Relaxed structures: amorphous SiO2/HfO2 with an oxide layer of 75% P and 25% Mg

Each slab has the added oxide between SiO2 below and HfO2 above. Learned potentials melted, quenched and relaxed it. DFT then relaxed only its middle, for up to 12 steps.

A slab (Hf24Mg2O113P6Si24), relaxed in r2SCAN:
169
Lattice="10.5 0 0 0 10.5 0 0 0 30" pbc="T T F"
O 9.739 0.756 5.363
O 1.187 9.284 5.493
O 9.006 8.667 5.691
O 8.738 3.546 5.79
O 8.251 6.157 5.775
Si 10.173 9.781 5.949
O 2.245 6.961 6.15
O 3.973 8.956 6.092
O 6.047 0.08 6.208
Si 9.345 2.083 6.274
O 5.645 2.652 6.3
O 3.972 4.904 6.299
O 6.487 8.022 6.361
Si 2.411 8.58 6.365
Si 8.047 7.609 6.488
Si 8.325 4.835 6.712
O 3.032 2.526 6.817
Si 5.438 9.182 6.768
O 0.265 2.458 6.94
Si 4.377 3.445 6.931
Si 6.451 1.424 7.012
O 8.058 1.578 7.134
Si 2.793 5.747 7.078
Si 1.647 2.975 7.572
O 1.712 4.614 7.55
O 6.914 4.845 7.558
O 10.213 9.863 7.57
O 9.506 5.06 7.824
O 2.159 9.079 7.9
O 8.411 7.379 8.097
O 3.34 6.514 8.391
O 5.422 9.258 8.411
O 5.941 1.275 8.545
O 4.755 3.789 8.492
O 0.404 7.352 8.494
Si 0.667 8.96 8.514
Si 9.608 6.411 8.723
Si 6.05 4.673 8.939
O 1.731 2.239 9.001
Si 5.699 10.475 9.441
O 5.642 6.157 9.47
Si 4.154 6.729 9.779
O 0.544 9.335 10.058
O 4.288 0.281 10.164
O 6.665 3.825 10.188
O 9.266 5.968 10.21
O 4.033 8.212 10.422
Si 1.12 2.436 10.521
O 10.433 3.558 10.55
O 6.784 10.13 10.645
O 3.571 5.847 10.997
O 0.476 1.096 11.2
Si 10.17 5.035 11.163
Si 3.92 9.611 11.222
O 1.059 5.803 11.268
O 2.356 2.893 11.42
Si 0.931 10.069 11.422
Si 6.257 3.32 11.689
O 2.485 10.009 11.77
O 6.42 1.739 11.932
O 4.745 3.639 12.107
Si 2.414 5.958 12.095
Si 6.358 0.148 12.179
O 4.992 9.792 12.422
O 9.46 5.135 12.592
Si 3.267 3.347 12.663
O 7.211 4.165 12.674
O 0.36 9.138 12.679
O 2.302 7.459 12.756
O 2.666 4.788 13.179
P 8.562 4.211 13.475
O 9.202 2.864 13.62
P 1.229 8.222 13.634
O 7.128 10.427 13.647
O 3.217 2.2 13.785
O 0.355 7.184 14.337
O 5.127 0.93 14.639
O 1.944 8.952 14.732
O 8.319 4.842 14.809
P 6.586 0.596 14.996
Si 3.744 1.786 15.271
O 7.312 1.857 15.341
Mg 8.706 3.099 15.654
O 4.68 3.098 15.851
O 2.265 2.719 15.984
O 5.206 7.546 16.055
O 6.727 10.158 16.208
Hf 1.178 7.41 16.27
O 3.456 0.617 16.36
O 3.063 6.102 16.519
O 10.319 2.874 16.593
O 6.722 4.053 16.942
P 4.094 7.206 16.929
P 1.201 2.592 17.031
O 0.29 5.853 16.993
P 5.505 3.171 17.112
O 0.194 8.794 17.206
O 3.019 8.344 17.253
O 1.26 1.253 17.85
O 5.723 1.817 17.792
Hf 3.208 10.289 18.085
O 8.65 1.099 18.246
O 1.563 3.61 18.237
O 4.737 3.888 18.306
Mg 3.095 5.054 18.308
Hf 6.917 10.461 18.253
O 8.523 6.31 18.44
O 4.59 6.694 18.381
O 8.351 9.088 18.477
O 5.061 9.57 18.619
Hf 10.177 10.168 18.569
O 8.683 3.86 18.748
Hf 7.048 5.059 18.765
Hf 10.348 5.253 18.802
O 1.61 9.656 19.114
O 1.823 6.197 19.161
O 3.41 1.27 19.57
O 6.747 1.244 19.999
Hf 8.599 2.27 19.956
Hf 1.563 2.378 20.039
Hf 5.014 2.454 20.011
Hf 8.437 7.705 19.973
Hf 5.159 7.989 19.983
O 10.373 1.231 20.127
O 6.63 6.545 20.08
Hf 1.4 7.863 20.078
O 10.163 6.611 20.28
O 0.032 3.767 20.45
O 6.679 3.798 20.375
O 10.1 9.06 20.401
O 3.281 3.651 20.505
O 3.318 8.552 20.538
O 6.803 9.044 20.508
O 8.529 2.549 22.129
O 1.516 2.55 22.123
O 5.041 2.551 22.125
O 1.531 7.801 22.121
O 5.051 7.803 22.118
O 8.541 7.8 22.123
O 1.533 5.076 22.321
O 5.039 5.078 22.322
O 8.535 5.079 22.327
O 1.532 10.329 22.314
O 5.037 10.33 22.312
O 8.535 10.33 22.321
Hf 3.284 3.97 22.606
Hf 6.787 3.965 22.614
Hf 10.281 3.964 22.612
Hf 3.285 9.22 22.598
Hf 6.787 9.215 22.602
Hf 10.283 9.215 22.605
Hf 1.528 1.302 23.706
Hf 5.033 1.301 23.707
Hf 8.531 1.302 23.714
Hf 1.537 6.554 23.707
Hf 5.042 6.556 23.706
Hf 8.539 6.555 23.713
O 3.282 0.161 24.124
O 6.779 0.155 24.13
O 10.284 0.156 24.132
O 3.275 2.6 24.073
O 6.781 2.598 24.091
O 10.274 2.599 24.09
O 3.288 5.414 24.13
O 6.786 5.41 24.138
O 10.29 5.408 24.136
O 3.292 7.854 24.07
O 6.792 7.852 24.082
O 10.288 7.851 24.084

A slab (Hf24Mg2O113P6Si24), relaxed in r2SCAN:
169
Lattice="10.5 0 0 0 10.5 0 0 0 30" pbc="T T F"
O 8.508 2.124 5.436
O 8 7.351 5.447
O 0.157 7.94 5.403
O 2.84 7.321 5.486
O 0.565 1.267 5.59
O 2.162 9.77 5.6
O 5.884 2.443 5.675
O 5.411 6.386 5.651
O 3.276 1.653 5.807
O 7.429 4.682 5.804
O 9.048 9.944 5.801
Si 1.643 8.293 5.983
Si 9.534 1 6.069
Si 7.337 3.072 6.109
Si 6.974 6.236 6.122
Si 9.2 8.319 6.053
Si 1.981 0.748 6.216
Si 3.934 6.487 6.345
Si 4.66 1.943 6.625
O 3.195 5.057 6.57
O 4.979 0.571 7.441
O 1.437 8.235 7.58
O 9.583 1.3 7.672
O 7.467 2.858 7.717
O 4.41 3.12 7.714
O 7.012 6.582 7.724
O 9.196 7.953 7.656
O 4.149 7.168 7.787
O 1.915 0.639 7.861
Si 3.121 4.091 7.858
O 1.792 3.168 7.99
O 7.395 0.229 8.287
Si 8.22 1.629 8.475
Si 5.835 0.018 8.694
Si 8.152 7.243 8.684
O 5.526 8.974 8.948
Si 1.863 1.843 8.953
Si 1.548 8.312 9.147
O 3.146 5.01 9.168
Si 4.425 7.848 9.194
O 8.778 5.917 9.473
O 1.047 6.871 9.684
O 3.064 8.576 9.668
O 3.21 1.993 9.881
O 7.751 8.215 9.934
O 0.641 9.422 9.874
O 8.446 1.991 9.981
O 5.656 0.817 10.093
O 0.73 1.817 10.108
O 4.819 6.677 10.265
Si 3.775 5.466 10.58
Si 8.952 5.465 11.035
O 4.351 4.087 11.185
Si 3.529 2.698 11.303
Si 1.136 6.504 11.259
O 8.148 4.111 11.446
Si 8.326 2.488 11.491
O 0.029 5.334 11.47
Si 8.138 8.237 11.534
Si 0.39 9.353 11.484
O 2.599 5.932 11.582
Si 5.689 0.89 11.709
O 9.304 9.335 11.704
Si 0.75 1.742 11.767
O 8.452 6.714 11.922
O 1.058 0.18 12.118
O 7.089 1.63 12.147
O 2.074 2.769 12.135
O 0.95 7.923 12.062
O 4.467 1.803 12.231
O 9.758 2.202 12.179
O 5.166 9.929 12.242
O 7.131 8.763 12.66
O 4.969 7.529 13.188
P 5.699 8.848 13.284
O 3.805 4.731 14.009
O 0.861 1.929 14.145
Hf 2.406 3.43 14.44
O 7.205 6.679 14.418
O 5.701 9.474 14.641
Hf 5.252 5.909 14.763
O 10.258 10.297 14.955
O 9.054 2.094 15.125
P 10.384 1.314 15.169
O 9.342 7.792 15.349
P 8.273 6.71 15.523
O 1.078 4.388 15.568
O 6.257 4.427 15.645
O 8.875 5.285 15.656
O 3.169 2.344 15.752
Hf 7.917 3.506 16.148
O 1.121 6.796 16.075
O 4.524 7.151 16.09
Hf 0.64 8.757 16.109
O 2.36 9.823 16.179
Mg 4.597 9.212 16.25
O 0.476 1.486 16.593
P 1.451 5.415 16.669
O 7.497 7.027 16.816
O 6.85 1.872 16.928
O 2.97 5.292 16.859
O 4.677 0.638 17.01
Hf 2.587 1.148 17.208
P 5.657 1.558 17.797
O 0.193 9.48 17.921
O 8.729 3.491 17.97
O 0.786 5.114 18.018
Hf 3.872 6.764 18.045
O 4.901 2.838 18.215
O 2.218 7.849 18.199
O 5.148 8.507 18.169
Mg 10.216 2.18 18.384
O 1.694 2.491 18.474
O 8.31 9.066 18.522
Hf 7.08 7.368 18.729
O 5.639 5.864 18.832
O 3.017 0.059 19.032
O 6.016 0.768 19.077
P 9.573 9.648 19.058
O 9.6 0.613 19.376
O 3.232 5.413 19.495
O 8.431 6.178 19.475
Hf 1.845 9.11 19.634
Hf 1.726 4.053 19.696
Hf 4.934 4.186 19.82
Hf 8.522 4.307 19.824
Hf 5.027 9.666 19.852
O 10.303 3.405 20.228
O 10.292 8.771 20.15
O 6.786 3.458 20.291
O 3.347 3.079 20.412
O 3.489 8.341 20.389
O 6.529 8.439 20.359
O 1.554 4.425 21.979
O 5.051 4.431 21.977
O 8.553 4.425 21.974
O 1.555 9.673 21.978
O 5.053 9.68 21.974
O 8.55 9.676 21.975
O 1.552 1.896 22.171
O 5.052 1.903 22.169
O 8.553 1.899 22.171
O 1.552 7.146 22.172
O 8.553 7.148 22.166
O 5.052 7.153 22.175
Hf 3.301 3.016 22.46
Hf 6.803 3.017 22.457
Hf 10.303 3.013 22.46
Hf 3.301 8.265 22.462
Hf 6.803 8.267 22.458
Hf 10.303 8.262 22.457
Hf 1.552 0.426 23.562
Hf 5.052 0.43 23.559
Hf 8.551 0.427 23.56
Hf 1.551 5.676 23.564
Hf 5.051 5.68 23.563
Hf 8.552 5.679 23.558
O 3.303 4.384 23.935
O 6.802 4.385 23.931
O 10.302 4.383 23.931
O 3.303 9.634 23.935
O 6.802 9.635 23.933
O 10.3 9.632 23.929
O 3.301 1.576 23.986
O 6.801 1.577 23.984
O 10.302 1.574 23.989
O 3.3 6.825 23.99
O 6.805 6.827 23.985
O 10.299 6.825 23.986

A slab (Hf24Mg2O113P6Si24), relaxed in r2SCAN:
169
Lattice="10.5 0 0 0 10.5 0 0 0 30" pbc="T T F"
O 2.934 7.616 5.174
O 2.021 5.082 5.327
O 2.283 10.496 5.542
O 10.009 3.853 5.693
O 4.697 5.555 5.732
O 1.854 2.555 5.947
O 7.084 4.106 5.948
Si 3.159 6.142 5.858
Si 1.091 3.98 6.126
Si 2.674 8.983 6.056
O 6.705 0.15 6.306
Si 2.622 1.268 6.526
O 4.266 1.364 6.513
Si 8.585 3.684 6.539
O 9.384 10.019 6.502
Si 6.032 5.204 6.622
O 4.204 9.258 6.633
Si 5.177 0.056 6.912
O 8.49 2.088 6.883
O 6.965 6.523 6.875
O 1.292 8.655 6.887
Si 8.154 0.487 7.034
O 9.471 7.399 7.106
Si 10.236 8.835 7.298
O 2.877 6.383 7.445
O 1.141 4.42 7.692
O 8.774 4.814 7.719
Si 8.352 6.4 7.738
O 2.164 1.002 8.085
O 5.543 4.683 8.095
Si 2.068 5.465 8.508
O 5.476 10.496 8.475
O 8.065 0.122 8.612
O 10.206 9.215 8.879
O 7.866 6.737 9.213
O 10.477 1.237 9.327
O 0.882 6.224 9.335
O 3.227 4.751 9.406
Si 9.437 0.019 9.499
Si 4.82 4.398 9.5
Si 1.584 1.205 9.589
O 5.13 2.861 9.916
Si 5.479 9.78 9.935
O 4.145 8.837 10.099
O 6.829 8.892 10.28
O 2.169 0.013 10.51
Si 7.875 7.636 10.534
O 1.847 2.472 10.598
O 5.513 5.289 10.645
Si 0.412 7.028 10.683
O 9.472 7.796 10.788
O 1.645 8.037 10.78
O 5.222 0.48 10.992
Si 2.788 9.104 10.961
O 9.083 10.497 11.078
Si 5.382 2.074 11.318
O 7.318 6.814 11.799
O 0.356 5.989 11.893
Si 5.968 5.978 12.005
O 6.747 2.177 12.141
O 10.369 1.856 12.232
Si 1.39 2.487 12.172
O 4.208 2.696 12.313
O 4.801 7.077 12.299
P 9.797 0.374 12.454
O 3.196 8.887 12.568
O 1.506 3.943 12.841
O 0.331 9.921 12.863
O 2.581 6.453 13.12
O 2.208 1.453 13.21
O 6.157 4.972 13.222
Si 1.147 5.52 13.217
P 3.654 7.544 13.215
O 8.642 0.547 13.423
Si 3.748 1.934 13.677
O 4.941 0.918 14.014
Hf 6.897 1.379 13.998
O 0.419 5.742 14.57
O 4.211 7.818 14.577
Si 6.532 4.615 14.754
O 7.024 3.097 14.868
O 3.239 2.672 15.039
O 7.755 5.624 15.222
Mg 1.582 1.317 15.32
O 7.276 0.226 15.718
O 5.22 4.884 15.655
O 2.844 5.931 15.874
O 2.268 10.26 16.12
Mg 0.922 6.223 16.355
Hf 4.444 6.916 16.466
O 0.341 2.045 16.649
Hf 3.495 4.033 16.573
P 7.78 6.399 16.588
O 6.524 7.264 16.601
O 9.083 7.205 16.703
O 1.371 4.262 17.023
P 7.006 0.183 17.197
O 1.053 8.415 17.323
O 3.526 8.429 17.302
P 2.314 9.367 17.323
O 5.546 0.072 17.576
P 0.578 3.112 17.689
O 7.748 5.32 17.689
O 4.192 2.67 17.846
O 4.08 5.476 17.918
O 7.994 9.687 17.928
O 7.402 1.518 17.967
O 9.801 3.604 18.431
Hf 9.777 8.359 18.484
O 2.43 10.14 18.651
O 0.208 6.343 18.761
O 1.462 2.669 18.873
Hf 5.349 1.653 19.107
O 10.327 10.325 19.053
Hf 8.945 5.304 19.359
O 5.576 7.008 19.389
O 8.363 7.25 19.481
Hf 8.57 0.67 19.558
O 5.654 3.681 19.822
Hf 4.649 5.362 19.788
O 5.695 9.836 20.144
O 0.274 8.35 20.326
Hf 1.501 9.989 20.449
O 7.067 1.679 20.491
Hf 6.686 8.101 20.498
O 2.796 5.219 20.636
Hf 1.304 6.677 20.587
Hf 0.789 3.048 20.746
O 2.798 8.34 20.85
O 8.134 9.659 20.787
O 9.716 1.828 20.869
O 1.985 1.516 21.033
O 4.659 1.552 21.02
O 8.002 4.537 20.993
O 10.49 5.065 21.009
Hf 6.283 3.567 21.834
O 5.222 5.544 21.836
Hf 6.189 0.242 21.877
O 7.696 6.987 22.125
O 5.685 8.37 22.409
O 2.158 10.178 22.408
O 1.793 3.534 22.533
O 2.012 6.794 22.548
O 10.169 10.153 22.531
Hf 3.369 1.542 22.67
Hf 8.975 1.399 22.822
O 4.417 3.36 22.822
Hf 3.312 5.155 22.847
Hf 9.008 5.222 22.787
O 10.054 7.012 22.785
O 7.05 2.098 22.906
Hf 3.6 8.579 22.856
O 9.664 3.318 23.027
O 4.596 0.003 23.094
Hf 8.671 8.522 23.193
O 7.668 10.315 23.191
O 7.099 4.735 23.567
Hf 6.226 6.599 23.646
O 4.23 6.745 23.908
Hf 0.976 10.252 24.12
Hf 0.8 3.367 24.227
Hf 0.915 6.905 24.246
O 2.188 1.584 24.333
O 10.184 1.402 24.515
O 2.269 8.63 24.486
O 2.181 5.009 24.556
O 10.205 5.193 24.567
O 7.501 7.725 24.598
O 10.242 8.662 24.671

A slab (Hf24Mg2O113P6Si24), relaxed in r2SCAN:
169
Lattice="10.5 0 0 0 10.5 0 0 0 30" pbc="T T F"
O 0.076 7.246 5.247
O 2.615 6.814 5.423
O 3.907 4.44 5.828
O 7.717 6.801 5.776
O 5.443 2.107 5.914
O 1.752 9.341 5.889
O 6.523 4.466 5.965
Si 1.427 7.761 5.999
O 3.986 0.092 6.073
O 5.176 6.732 6.065
Si 9.23 7.217 6.176
Si 3.738 6.014 6.256
O 6.92 10.473 6.259
Si 5.208 3.607 6.391
O 9.103 8.836 6.362
Si 6.545 5.991 6.532
Si 5.449 0.635 6.593
Si 2.524 10.424 6.821
O 1.488 1.186 7.047
Si 8.323 10.082 7.03
O 9.348 0.839 7.232
O 9.539 5.99 7.22
O 10.342 3.313 7.261
O 1.266 7.563 7.615
Si 0.108 1.765 7.741
O 3.376 6.123 7.841
O 5.057 3.62 8.007
Si 10.142 4.735 8.041
O 5.37 0.556 8.213
O 6.45 5.825 8.183
O 2.964 9.984 8.339
O 7.96 9.428 8.456
Si 2.001 6.512 8.612
O 1.083 5.178 8.652
Si 5.653 4.68 9.07
Si 4.172 0.146 9.218
O 0.359 1.615 9.29
O 9.366 4.275 9.383
O 3.083 1.557 9.628
Si 8.594 9.01 9.876
O 6.64 3.788 9.998
O 4.741 5.539 10.051
O 10.035 9.723 10.126
O 2.447 6.73 10.164
O 8.895 7.455 10.23
Si 1.629 1.849 10.299
O 4.609 10.273 10.731
O 0.996 3.257 10.942
Si 10.036 4.005 10.864
O 7.493 9.525 10.94
Si 3.662 6.099 11.126
O 1.339 0.723 11.45
Si 7.253 4.141 11.456
O 10.244 5.503 11.469
Si 8.97 6.499 11.549
Si 10.448 10.437 11.531
O 8.704 3.403 11.641
O 7.561 5.725 11.59
O 4.195 2.137 11.912
O 9.12 0.806 11.954
O 3.453 4.675 11.999
Si 4.794 0.658 12.123
O 4.112 7.176 12.182
Si 7.728 10.498 12.206
O 6.384 0.832 12.423
O 6.067 3.865 12.529
Si 4.471 3.573 12.596
O 0.116 9.303 12.682
O 9.133 7.195 13.015
O 4.069 0.041 13.44
Si 9.41 8.669 13.542
O 8.037 9.529 13.473
Mg 4.076 7.23 14.047
O 4.166 3.321 14.193
O 9.715 3.408 14.821
P 4.132 10.269 15.021
O 9.706 0.766 15.091
O 3.866 5.638 15.077
O 4.211 8.766 15.126
O 9.87 8.77 15.119
O 2.012 3.909 15.281
P 3.521 4.2 15.298
O 2.772 0.274 15.618
O 5.261 0.526 15.654
P 9.284 2.24 15.711
O 7.827 2.139 15.986
P 9.329 9.972 15.952
O 7.898 9.819 16.282
Hf 0.364 4.375 16.366
O 1.209 6.253 16.541
O 4.035 3.651 16.649
Mg 6.744 0.782 16.895
O 10.254 2.388 16.905
O 1.762 8.496 17.169
O 10.172 10.074 17.234
O 9.17 4.765 17.446
Hf 2.009 10.443 17.474
P 1.821 7.082 17.675
O 1.372 4.363 18.182
O 3.189 6.741 18.237
O 3.721 10.219 18.286
O 1.801 1.728 18.449
Hf 3.146 3.352 18.424
O 7.606 3.045 18.6
P 8.53 4.237 18.733
O 7.586 0.507 18.827
O 8.102 8.155 18.809
O 0.818 6.96 18.937
Hf 9.124 9.768 19.122
O 7.802 5.416 19.334
O 4.355 2.083 19.437
O 0.798 9.97 19.485
O 4.096 4.729 19.629
O 9.655 3.716 19.728
O 5.355 8.512 19.881
Hf 0.826 4.971 20.066
Hf 4.315 10.175 20.138
Hf 4.216 6.929 20.221
Hf 1.012 1.493 20.327
Hf 7.575 1.858 20.366
Hf 7.921 7.073 20.423
O 1.955 3.348 20.495
O 2.916 8.61 20.593
Hf 0.95 8.13 20.689
O 9.482 0.992 20.77
O 9.481 8.679 20.83
Hf 4.624 3.315 20.945
O 6.011 0.68 21.013
O 6.471 3.425 20.976
O 2.287 6.138 20.99
O 9.8 6.105 20.966
O 6.016 6.263 21.027
O 2.632 0.684 21.062
O 0.821 2.046 22.63
O 4.312 2.046 22.63
O 7.818 2.042 22.628
O 0.824 7.293 22.611
O 4.307 7.294 22.612
O 7.817 7.288 22.609
O 0.819 4.764 22.823
O 4.319 4.765 22.823
O 7.819 4.759 22.814
O 0.822 10.018 22.813
O 4.317 10.018 22.813
O 7.819 10.014 22.806
Hf 2.569 0.637 23.11
Hf 6.07 0.632 23.105
Hf 9.571 0.631 23.106
Hf 2.569 5.881 23.101
Hf 6.07 5.876 23.097
Hf 9.569 5.875 23.097
Hf 0.819 3.294 24.217
Hf 4.319 3.295 24.216
Hf 7.819 3.292 24.213
Hf 0.821 8.541 24.197
Hf 4.317 8.543 24.198
Hf 7.82 8.54 24.192
O 2.568 1.999 24.593
O 6.069 1.996 24.583
O 9.569 1.994 24.585
O 2.569 4.444 24.636
O 6.072 4.441 24.635
O 9.566 4.439 24.634
O 2.568 7.249 24.576
O 6.067 7.247 24.563
O 9.57 7.244 24.565
O 2.569 9.691 24.629
O 6.071 9.687 24.624
O 9.568 9.685 24.622

A slab (Hf24Mg2O113P6Si24), relaxed in r2SCAN:
169
Lattice="10.5 0 0 0 10.5 0 0 0 30" pbc="T T F"
O 3.287 2.171 5.327
O 3.533 9.895 5.271
O 1.272 0.677 5.36
O 3.229 7.18 5.62
O 9.991 2.781 5.714
O 2.45 4.68 5.838
Si 2.821 0.724 5.874
O 5.011 3.895 6.015
O 9.232 0.253 6.063
Si 0.002 1.269 6.121
O 7.404 2.807 6.17
Si 3.462 3.5 6.234
Si 3.416 8.642 6.301
Si 2.376 6.126 6.532
Si 8.826 3.444 6.642
O 8.62 5.064 6.741
O 0.836 6.633 6.694
Si 6.089 3.212 7.018
O 1.993 8.897 7.097
O 4.726 8.61 7.235
O 7.237 9.408 7.189
O 6.768 6.92 7.434
Si 8.752 9.887 7.363
O 3.221 0.674 7.48
O 9.786 8.64 7.535
Si 0.744 7.982 7.624
O 0.48 1.343 7.681
O 5.498 1.942 7.84
O 3.233 3.182 7.833
Si 7.53 5.58 7.856
Si 6.188 8.374 7.852
O 3.021 6.167 8.047
O 6.457 4.384 8.069
O 9.069 2.975 8.184
Si 3.953 1.817 8.382
O 8.807 0.345 8.682
Si 9.789 1.639 8.741
O 1.11 7.564 9.158
O 8.155 5.623 9.405
Si 2.583 6.921 9.419
O 6.152 8.436 9.46
O 3.594 8.093 9.87
O 3.739 1.671 9.966
O 10.437 2.1 10.108
O 2.597 5.805 10.563
Si 4.972 8.582 10.556
Si 8.198 5.094 10.947
O 4.893 10.113 10.964
Si 4.421 1.081 11.315
O 7.648 3.6 11.4
O 9.758 5.06 11.426
O 8.92 0.69 11.62
Si 10.427 1.43 11.559
O 5.666 2.041 11.644
O 1 0.309 11.742
O 7.125 5.981 11.814
O 5.244 7.747 11.899
Si 2.845 5.569 12.122
O 4.447 5.34 12.409
Si 6.797 2.775 12.475
O 1.749 4.464 12.539
Si 5.744 6.372 12.546
O 10.378 2.693 12.622
Si 0.099 4.318 12.645
O 3.548 1.033 12.664
O 2.463 6.944 12.928
P 8.294 0.335 13.005
O 7.351 9.726 13.013
O 7.648 1.742 13.399
Mg 0.87 10.016 13.415
O 6.101 3.683 13.716
O 9.532 0.229 13.964
O 10.049 4.954 13.997
O 6.058 6.522 14.149
Si 3.237 1.285 14.223
O 1.653 1.144 14.382
P 2.227 7.358 14.421
O 1.111 8.395 14.36
O 3.916 2.775 14.565
O 8.341 7.236 14.876
O 3.576 7.882 14.906
P 5.287 3.324 15.002
O 3.986 0.293 15.247
O 1.685 6.209 15.25
P 6.885 7.226 15.282
Hf 10.42 1.41 15.542
Hf 10.091 6.303 15.531
O 6.232 8.579 15.536
O 6.093 2.138 15.643
O 5.121 4.43 15.981
Hf 4.414 9.191 16.242
O 8.476 1.649 16.282
O 0.789 2.901 16.393
O 0.482 10.42 16.5
O 6.738 6.424 16.593
P 7.148 2.041 16.868
O 9.779 4.959 16.869
O 10.175 7.624 17.031
O 2.754 8.697 17.309
O 7.211 3.423 17.491
Si 0.414 3.992 17.512
O 6.506 0.952 17.706
Hf 0.777 8.959 17.766
O 1.753 4.843 17.898
Hf 6.035 5.054 17.915
O 5.087 9.241 18.203
O 10.32 3.268 18.829
O 4.86 3.631 18.817
O 4.361 6.324 18.76
O 10.376 10.052 19.12
Hf 3.548 8.241 19.223
O 2.541 2.575 19.34
Hf 3.108 4.649 19.301
O 3.132 0.022 19.472
O 1.613 7.613 19.54
Hf 5.918 0.191 19.558
O 6.721 5.153 19.821
O 7.425 9.647 20.002
P 2.896 1.34 20.215
O 6.82 1.824 20.18
Hf 5.886 3.445 20.63
Hf 9.253 10.076 20.619
Hf 0.401 3.033 20.68
O 1.667 4.85 20.683
Hf 0.358 6.473 20.788
Mg 5.505 6.51 20.812
O 4.319 1.582 20.891
O 4.454 8.219 20.963
O 4.36 4.823 21.127
O 9.706 4.858 21.126
O 9.692 8.157 21.15
O 1.763 1.374 21.214
O 9.576 1.507 21.16
O 0.398 3.11 22.793
O 5.646 3.115 22.777
O 0.398 6.612 22.794
O 5.647 6.617 22.773
O 0.396 10.108 22.79
O 5.645 10.118 22.776
O 3.12 3.115 22.975
O 8.372 3.118 22.982
O 3.117 6.615 22.97
O 8.374 6.62 22.982
O 3.118 10.112 22.972
O 8.37 10.122 22.983
Hf 4.237 1.365 23.258
Hf 9.488 1.368 23.277
Hf 4.236 4.867 23.257
Hf 9.489 4.868 23.277
Hf 4.236 8.365 23.255
Hf 9.488 8.371 23.276
Hf 1.657 3.112 24.372
Hf 6.898 3.119 24.364
Hf 1.656 6.613 24.372
Hf 6.898 6.62 24.362
Hf 1.656 10.111 24.37
Hf 6.897 10.12 24.365
O 0.366 1.362 24.746
O 5.607 1.372 24.733
O 5.605 4.872 24.731
O 0.361 8.368 24.749
O 5.606 8.37 24.729
O 2.808 1.361 24.789
O 8.048 1.371 24.799
O 0.361 4.861 24.75
O 2.804 4.866 24.79
O 8.046 4.87 24.794
O 2.805 8.36 24.79
O 8.046 8.371 24.795
